Relaxed structures from a DFT study of an Al dangling bond (backed by three N) near the interface of Si3N4 on the polar faces of Al0.25Ga0.75N

They can include metastable forms and reference structures, such as a clean host or a free molecule. Learned potentials proposed many of the starting structures, and made any amorphous part.

A reaction's end (Al20Ga55H22N146Si50, charge +1), relaxed in HSE06:
293
Lattice="11.4786 0 0 -0.4415 11.4701 0 -0.3003 -0.2072 23.7841" pbc="T T T"
H 7.306 10.316 0.023
N 10.198 1.203 0.479
N 0.039 6.632 0.535
N 9.174 4.409 0.681
N 6.993 1.982 0.806
N 3.832 2.715 0.834
N 0.75 3.523 0.84
N 6.087 5.027 0.763
N 2.123 8.902 0.848
N 10.563 9.684 0.833
N 4.304 11.079 0.772
N 8.305 7.373 0.92
N 5.244 8.043 0.915
N 1.636 0.418 0.968
N 3.099 5.806 0.973
N 7.473 10.421 1.012
Ga 8.745 2.499 1.244
Ga 10.14 7.859 1.331
Al 9.253 10.972 1.323
Ga 6.539 0.274 1.42
Ga 3.364 0.894 1.438
Al 0.405 1.681 1.36
Ga 5.688 3.192 1.395
Ga 10.952 4.873 1.395
Ga 7.832 5.574 1.439
Ga 1.787 7.053 1.372
Al 0.839 10.191 1.427
Ga 2.577 4.093 1.459
Al 4.764 6.269 1.452
Ga 6.988 8.631 1.543
Ga 3.901 9.33 1.493
N 9.229 10.94 3.244
N 0.358 1.757 3.282
N 8.795 2.514 3.259
N 10.966 4.845 3.313
N 10.103 7.841 3.294
N 0.862 10.078 3.338
N 6.528 0.204 3.371
N 3.494 0.954 3.389
N 5.662 3.321 3.357
N 2.574 4.052 3.41
N 7.827 5.546 3.365
N 4.829 6.329 3.375
N 1.733 7.114 3.372
N 3.899 9.321 3.42
N 6.95 8.613 3.453
Ga 1.687 0.448 3.916
Ga 10.1 1.243 3.946
Ga 6.998 2.012 3.92
Ga 9.202 4.287 3.945
Al 3.043 5.83 3.909
Ga 10.547 9.645 3.927
Ga 3.906 2.754 3.983
Ga 0.803 3.52 3.967
Al 6.09 5.055 3.971
Ga -0.032 6.609 3.987
Ga 8.331 7.34 3.972
Al 5.218 8.078 4.01
Al 2.142 8.853 3.994
Ga 7.453 10.433 3.965
Ga 4.347 11.141 4.03
N 3.002 5.842 5.843
N 1.694 0.462 5.908
N 10.103 1.226 5.913
N 6.99 1.956 5.899
N 3.9 2.748 5.929
N 0.776 3.539 5.937
N 9.252 4.299 5.901
N 6.109 5.041 5.859
N -0.029 6.558 5.941
N 8.337 7.358 5.912
N 5.195 8.127 5.892
N 2.168 8.849 5.898
N 10.537 9.647 5.882
N 7.424 10.452 5.921
N 4.372 11.126 5.985
Al 6.551 0.211 6.524
Ga 8.758 2.501 6.502
Ga 5.673 3.258 6.525
Ga 2.58 4.054 6.506
Al 10.98 4.805 6.512
Ga 7.874 5.557 6.491
Ga 4.777 6.319 6.507
Al 1.725 7.09 6.482
Ga 10.113 7.869 6.526
Ga 6.977 8.64 6.497
Al 3.899 9.361 6.517
Ga 0.834 10.136 6.535
Ga 9.21 10.907 6.533
Ga 3.463 0.962 6.552
Ga 0.388 1.735 6.564
N 6.543 0.213 8.434
N 10.987 4.798 8.413
N 7.829 5.55 8.431
N 1.73 7.089 8.377
N 6.948 8.62 8.446
N 3.926 9.325 8.412
N 3.436 0.996 8.521
N 8.751 2.504 8.452
N 5.633 3.282 8.489
N 2.624 4.01 8.474
N 4.832 6.312 8.471
N 10.106 7.908 8.472
N 0.849 10.175 8.514
N 9.209 10.901 8.493
N 0.419 1.698 8.607
Ga 9.196 4.312 9.024
Al 6.109 5.031 9.046
Ga -0.036 6.61 9.019
Ga 8.314 7.355 9.011
Al 5.226 8.084 9.023
Al 1.753 0.417 9.132
Ga 10.045 1.219 9.071
Ga 6.974 1.997 9.087
Al 3.904 2.755 9.095
Ga 0.857 3.564 9.083
Ga 3.033 5.818 9.084
Ga 2.163 8.845 9.101
Ga 7.421 10.397 9.079
Ga 4.322 11.125 9.057
Ga 10.562 9.683 9.182
N 9.2 4.307 10.95
N 6.13 4.996 10.943
N -0.014 6.64 10.945
N 8.344 7.375 10.921
N 5.213 8.081 10.913
N 3.905 2.759 10.999
N 2.968 5.838 11.033
N 7.427 10.405 11.047
N 4.267 11.043 11.002
N 1.692 0.434 11.085
N 10.066 1.282 11.056
N 7.043 1.978 11.062
N 0.828 3.51 11.12
N 2.181 8.8 11.073
Al 0.375 1.721 11.229
N 10.559 9.749 11.209
Ga 10.96 4.876 11.525
Ga 6.466 0.166 11.594
Al 8.782 2.582 11.576
Ga 5.673 3.228 11.627
Ga 7.86 5.617 11.582
Ga 4.788 6.27 11.557
Ga 10.095 7.889 11.603
Ga 6.982 8.585 11.563
Al 3.93 9.259 11.601
Ga 3.492 0.962 11.701
Al 1.673 7.065 11.677
Ga 2.625 4.062 11.782
Ga 9.121 10.996 11.752
Ga 0.941 10.081 11.868
H -0.19 1.445 13.151
H 3.643 1.103 13.282
H 0.525 1.232 13.319
N 6.099 0.042 13.427
N 8.988 2.931 13.38
N 6.978 8.27 13.449
N 10.803 5.198 13.451
N 8.082 5.757 13.495
N 5.013 6.104 13.453
N 1.389 7.157 13.547
N 9.986 7.808 13.494
N 4.053 8.689 13.553
N 5.572 3.139 13.735
N 2.951 4.285 13.657
N 9.028 0.004 13.81
N 1.562 9.83 13.816
H -0.008 4.537 13.874
Si 9.165 4.562 13.928
H 4.258 9.62 13.948
H 6.539 3.4 13.95
Si 8.391 7.404 14.011
Si 5.486 7.614 14.043
Si -0.217 6.843 14.119
Si 4.553 4.657 14.218
Si 2.382 8.344 14.317
H 0.491 2.634 14.4
H 9.309 10.97 14.373
Si 5.623 1.364 14.471
Si 6.956 11.196 14.489
Si 8.841 1.731 14.582
N 0.564 3.419 15.024
Si 2.188 3.934 15.135
Si 0.897 10.596 15.122
N 7.272 1.395 15.159
N 1.512 0.817 15.336
N 10.675 10.65 15.544
N 9.202 4.307 15.594
N 3.365 2.752 15.702
N 8.459 7.854 15.715
N 4.659 0.485 15.766
N 10.126 1.843 15.751
N 5.683 7.662 15.752
N 6.586 10.185 15.786
N 4.694 4.841 15.948
N -0.392 6.791 15.867
Si 10.618 3.469 16.041
N 2.802 8.059 16.008
Si 3.019 1.19 16.13
Si -0.1 0.801 16.164
H 9.015 5.09 16.205
N 1.946 5.275 16.256
Si 7.03 8.594 16.294
Si 4.37 7.939 16.749
Si 4.527 3.351 16.845
Si 9.799 7.582 16.754
N 1.292 10.048 16.756
Si 5.269 10.876 16.782
H 6.42 2.075 16.941
Si 0.488 5.763 17.014
Si 3.438 5.406 17.064
Si -0.363 10.196 17.166
N 4.24 9.586 17.375
N 11.068 4.223 17.476
Si 2.511 9.172 17.454
N 5.681 2.368 17.582
H 6.812 6.052 17.698
N 2.569 1.369 17.768
N 10.299 8.913 17.795
N -0.146 0.314 17.869
N 9.4 6.431 17.947
N 6.835 0.131 18.034
N 4.052 6.714 17.954
N 7.075 8.777 18.006
N 3.486 4.013 18.058
H 2.059 0.616 18.202
N 0.6 6.756 18.443
H 8.709 2.158 18.615
Si 7.928 5.997 18.656
Si 7.36 10.37 18.734
Si 2.669 2.735 18.794
Si 10.06 3.899 18.916
Si 5.888 1.289 19.016
N 9.655 2.217 18.973
N 8.355 4.434 19.207
Si 10.566 6.519 19.235
N 2.106 8.853 19.184
Si 10.359 0.69 19.288
N 8.972 10.679 19.352
Si 10.101 9.301 19.496
Si 6.498 8.131 19.572
Si 4.272 6.287 19.678
N 4.974 -0.067 19.81
N 1.307 3.036 19.832
Si 1.601 7.272 19.791
N 10.935 4.986 19.937
N 3.83 2.286 19.955
N 5.419 4.91 20.027
N 2.562 5.868 20.126
N 7.493 6.866 20.103
N 4.891 7.933 20.122
N 6.398 2.489 20.227
N 9.89 7.779 20.175
N 6.637 9.759 20.172
Si 7.102 4.061 20.301
N 2.135 0.326 20.352
N -0.03 9.893 20.441
Si 1.715 10.069 20.426
Si 1.129 4.665 20.474
Si 4.892 3.369 20.61
Si 3.768 0.732 20.654
Si 4.78 9.744 20.655
Si 1.126 1.603 20.91
N 10.988 0.937 21.003
H -0.386 10.706 20.957
Si 8.686 7.376 21.325
H 0.144 8.224 21.348
N 0.692 7.366 21.399
N 3.135 9.895 21.52
Si 7.258 10.094 21.771
N 8.373 0.278 22.022
N 7.342 4.328 22.038
N 0.773 4.83 22.187
N 9.541 6.03 22.215
N 8.194 8.744 22.18
H 7.566 0.829 22.332
N 4.062 0.944 22.331
N 4.5 3.644 22.264
N 5.527 10.153 22.256
Si 9.809 1.256 22.383
N 1.664 2.297 22.398
N 10.106 3.035 22.386
H 5.452 6.14 22.394
Si -0.171 6.24 22.494
Si 8.954 4.406 22.692
Si 5.756 4.751 22.792
Si 4.048 10.832 22.806
Si 3.417 2.414 22.898
Si 0.365 3.35 22.899
H 1.888 8.686 23.612
H 10.217 9.462 23.595
H 7.95 7.33 23.695
H 4.975 7.887 23.68
